Relaxed crystal structures

GaAlS3 (Cc), relaxed in HSE06:
{"group": "Cc", "cell": {"a": 11.344, "b": 6.511, "c": 7.047, "beta": 121.43}, "sites": [["Ga", "4a", 0, 0.0997, 0], ["Al", "4a", 0.158, 0.4333, 0.4875], ["S", "4a", 0.1252, 0.0923, 0.3845], ["S", "4a", 0.2929, 0.4242, 0.8691], ["S", "4a", 0.4603, 0.0906, 0.3541]]}

GaAlS3 (Pnma), relaxed in HSE06:
{"group": "Pnma", "cell": {"a": 9.88, "b": 3.575, "c": 11.881}, "sites": [["Ga", "4c", 0.2377, 0.25, 0.2046], ["Al", "4c", 0.397, 0.25, 0.8905], ["S", "4c", 0.2618, 0.25, 0.3953], ["S", "4c", 0.4033, 0.25, 0.6852], ["S", "4c", 0.4281, 0.25, 0.0965]]}
